Relaxed structures from a DFT study of Ge on Si's site next to interstitial H in Si (Fd-3m)

They can include metastable forms, forms that only their symmetry keeps from distorting, and reference structures, such as a clean host or a free molecule. Many lattices were held, and may come from another functional. Learned potentials proposed many of the starting structures, and made any amorphous part.

A supercell with the defect (1 Ge, 1 H and 63 Si atoms, charge +1), relaxed in r2SCAN:
65
Lattice="10.8884 0 0 0 0 10.8885 0 -10.8885 0" pbc="T T T"
Si 0.679 -10.215 0.683
Si 6.116 -10.217 0.694
Si 3.406 -7.487 0.672
Si 6.117 -4.765 0.683
Si 3.443 -2.001 0.705
Si 8.846 -2.038 0.672
Si 8.767 -7.566 0.768
Si 0.909 -4.535 0.885
Si 4.759 -8.846 2.042
Si 7.487 -0.686 2.042
Si 10.218 -8.872 2.063
Si 2.086 -6.149 2.089
Si 7.46 -6.114 2.063
Si 4.775 -3.4 2.05
Si 10.184 -3.358 2.089
Si 2.044 -0.67 2.051
Si 3.402 -10.203 3.411
Si 8.84 -10.222 3.414
Si 0.669 -7.488 3.417
Si 6.11 -7.493 3.414
Si 3.421 -4.757 3.427
Si 8.844 -4.775 3.417
Si 0.687 -2.023 3.427
Si 6.13 -2.042 3.411
Si 7.479 -8.853 4.761
Si 2.044 -8.843 4.767
Si 4.76 -6.129 4.771
Si 10.206 -6.127 4.772
Si 2.046 -3.398 4.77
Si 7.49 -3.401 4.767
Si 4.766 -0.679 4.764
Si 10.204 -0.684 4.771
Si 0.685 -10.227 6.108
Si 6.121 -10.211 6.128
Si 3.4 -7.486 6.133
Si 8.838 -7.494 6.117
Si 0.68 -4.764 6.12
Si 6.106 -4.759 6.108
Si 3.405 -2.039 6.129
Si 8.847 -2.044 6.133
Si 10.196 -8.889 7.444
Si 7.443 -6.137 7.444
Si 4.761 -8.849 7.486
Si 2.044 -6.109 7.479
Si 4.765 -3.399 7.483
Si 10.224 -3.401 7.479
Si 2.045 -0.679 7.483
Si 7.484 -0.683 7.486
Si 3.403 -10.21 8.849
Si 8.844 -10.218 8.847
Si 0.721 -7.57 8.766
Si 6.115 -7.489 8.847
Si 3.413 -4.766 8.85
Si 8.763 -4.723 8.765
Si 0.678 -2.031 8.85
Si 6.122 -2.041 8.849
Ge 9.94 -6.392 9.975
Si 2.046 -8.86 10.216
Si 7.461 -8.872 10.2
Si 4.767 -6.124 10.208
Si 7.473 -3.398 10.216
Si 2.118 -3.326 10.186
Si 4.778 -0.666 10.199
Si 10.209 -0.677 10.208
H 0.1 -5.343 10.726

A supercell with the defect (1 Ge, 1 H and 63 Si atoms, charge +1), relaxed in HSE06:
65
Lattice="10.8884 0 0 0 0 10.8885 0 -10.8885 0" pbc="T T T"
Si 0.679 -10.216 0.684
Si 6.115 -10.217 0.693
Si 3.407 -7.488 0.673
Si 6.117 -4.765 0.684
Si 3.442 -2.002 0.704
Si 8.845 -2.037 0.673
Si 8.765 -7.567 0.771
Si 0.908 -4.536 0.887
Si 4.76 -8.846 2.042
Si 7.486 -0.684 2.042
Si 10.219 -8.872 2.064
Si 2.087 -6.15 2.09
Si 7.46 -6.113 2.064
Si 4.774 -3.399 2.05
Si 10.182 -3.357 2.09
Si 2.045 -0.67 2.051
Si 3.403 -10.204 3.412
Si 8.839 -10.222 3.414
Si 0.67 -7.489 3.418
Si 6.111 -7.493 3.414
Si 3.42 -4.758 3.427
Si 8.844 -4.775 3.418
Si 0.686 -2.024 3.427
Si 6.129 -2.042 3.411
Si 7.48 -8.853 4.761
Si 2.045 -8.844 4.768
Si 4.76 -6.129 4.77
Si 10.206 -6.127 4.772
Si 2.046 -3.398 4.77
Si 7.489 -3.4 4.768
Si 4.766 -0.679 4.765
Si 10.204 -0.684 4.77
Si 0.685 -10.228 6.108
Si 6.121 -10.211 6.129
Si 3.401 -7.486 6.132
Si 8.838 -7.495 6.118
Si 0.68 -4.764 6.12
Si 6.105 -4.759 6.108
Si 3.404 -2.04 6.129
Si 8.846 -2.043 6.133
Si 10.197 -8.89 7.443
Si 7.442 -6.136 7.443
Si 4.762 -8.849 7.486
Si 2.045 -6.109 7.478
Si 4.765 -3.399 7.484
Si 10.224 -3.399 7.478
Si 2.045 -0.679 7.483
Si 7.484 -0.683 7.486
Si 3.403 -10.212 8.849
Si 8.844 -10.218 8.848
Si 0.724 -7.573 8.763
Si 6.115 -7.489 8.848
Si 8.76 -4.72 8.763
Si 6.121 -2.041 8.849
Si 3.413 -4.767 8.851
Si 0.677 -2.032 8.851
Ge 9.941 -6.392 9.972
Si 2.047 -8.862 10.216
Si 7.461 -8.872 10.2
Si 4.768 -6.124 10.208
Si 7.471 -3.397 10.216
Si 2.119 -3.325 10.186
Si 4.778 -0.666 10.2
Si 10.209 -0.677 10.208
H 0.106 -5.336 10.716

A supercell with the defect (1 Ge, 1 H and 63 Si atoms, charge +1), relaxed in PBEsol:
65
Lattice="10.8884 0 0 0 0 10.8885 0 -10.8885 0" pbc="T T T"
Si 0.679 -10.217 0.686
Si 6.121 -10.212 0.692
Si 3.407 -7.49 0.67
Si 6.115 -4.765 0.685
Si 3.452 -1.992 0.715
Si 8.842 -2.038 0.67
Si 8.773 -7.56 0.79
Si 0.906 -4.538 0.876
Si 4.757 -8.85 2.041
Si 7.483 -0.687 2.042
Si 10.22 -8.88 2.073
Si 2.077 -6.159 2.083
Si 7.452 -6.112 2.073
Si 4.774 -3.402 2.056
Si 10.174 -3.367 2.083
Si 2.042 -0.67 2.057
Si 3.401 -10.203 3.416
Si 8.834 -10.228 3.418
Si 0.668 -7.493 3.424
Si 6.104 -7.498 3.418
Si 3.41 -4.761 3.421
Si 8.84 -4.776 3.424
Si 0.683 -2.034 3.421
Si 6.13 -2.043 3.416
Si 7.477 -8.855 4.764
Si 2.044 -8.843 4.775
Si 4.749 -6.133 4.768
Si 10.203 -6.13 4.776
Si 2.043 -3.401 4.769
Si 7.489 -3.4 4.775
Si 4.764 -0.68 4.767
Si 10.2 -0.695 4.768
Si 0.681 -10.234 6.103
Si 6.119 -10.213 6.132
Si 3.398 -7.485 6.142
Si 8.836 -7.497 6.12
Si 0.679 -4.765 6.121
Si 6.099 -4.763 6.103
Si 3.402 -2.042 6.129
Si 8.847 -2.046 6.142
Si 10.196 -8.894 7.442
Si 7.439 -6.137 7.442
Si 4.763 -8.849 7.49
Si 2.041 -6.106 7.486
Si 4.765 -3.4 7.482
Si 10.227 -3.403 7.486
Si 2.044 -0.68 7.482
Si 7.484 -0.681 7.491
Si 3.401 -10.211 8.849
Si 0.718 -7.573 8.765
Si 8.759 -4.726 8.765
Si 6.121 -2.043 8.849
Si 8.845 -10.215 8.85
Si 6.118 -7.488 8.85
Si 3.414 -4.764 8.854
Si 0.681 -2.031 8.854
Ge 9.944 -6.389 9.989
Si 2.045 -8.862 10.216
Si 7.472 -8.86 10.203
Si 4.767 -6.124 10.209
Si 7.471 -3.4 10.216
Si 2.132 -3.313 10.192
Si 4.782 -0.662 10.197
Si 10.209 -0.677 10.209
H 0.177 -5.266 10.573

A supercell with the defect (1 Ge, 1 H and 63 Si atoms, charge +1), relaxed in RPBE:
65
Lattice="10.8884 0 0 0 0 10.8885 0 -10.8885 0" pbc="T T T"
Si 0.679 -10.217 0.684
Si 6.117 -10.216 0.694
Si 3.406 -7.488 0.671
Si 6.116 -4.765 0.684
Si 3.447 -1.997 0.709
Si 8.845 -2.038 0.67
Si 8.762 -7.569 0.785
Si 0.912 -4.533 0.883
Si 4.758 -8.847 2.042
Si 7.486 -0.686 2.041
Si 10.22 -8.877 2.069
Si 2.084 -6.153 2.087
Si 7.455 -6.112 2.07
Si 4.774 -3.4 2.053
Si 10.18 -3.36 2.087
Si 2.043 -0.67 2.053
Si 3.402 -10.203 3.412
Si 8.838 -10.225 3.416
Si 0.67 -7.489 3.419
Si 6.107 -7.495 3.416
Si 3.418 -4.759 3.425
Si 8.844 -4.774 3.419
Si 0.685 -2.026 3.425
Si 6.131 -2.042 3.413
Si 7.479 -8.854 4.762
Si 2.045 -8.843 4.769
Si 4.755 -6.131 4.771
Si 10.205 -6.128 4.773
Si 2.045 -3.399 4.769
Si 7.49 -3.4 4.77
Si 4.765 -0.679 4.765
Si 10.202 -0.689 4.771
Si 0.685 -10.23 6.104
Si 6.121 -10.212 6.129
Si 3.4 -7.486 6.137
Si 8.838 -7.495 6.118
Si 0.68 -4.764 6.119
Si 6.103 -4.759 6.104
Si 3.404 -2.04 6.128
Si 8.846 -2.044 6.137
Si 10.196 -8.892 7.441
Si 7.44 -6.137 7.441
Si 4.762 -8.85 7.488
Si 2.044 -6.107 7.481
Si 4.765 -3.399 7.482
Si 10.226 -3.4 7.481
Si 2.045 -0.679 7.482
Si 7.483 -0.682 7.488
Si 3.403 -10.212 8.848
Si 8.845 -10.216 8.848
Si 0.726 -7.575 8.761
Si 6.116 -7.488 8.848
Si 8.757 -4.718 8.76
Si 6.121 -2.041 8.848
Si 3.414 -4.765 8.851
Si 0.68 -2.031 8.851
Ge 9.932 -6.401 9.973
Si 2.047 -8.863 10.217
Si 7.463 -8.869 10.202
Si 4.767 -6.124 10.209
Si 7.47 -3.398 10.216
Si 2.126 -3.318 10.187
Si 4.78 -0.664 10.199
Si 10.209 -0.677 10.208
H 0.128 -5.316 10.676
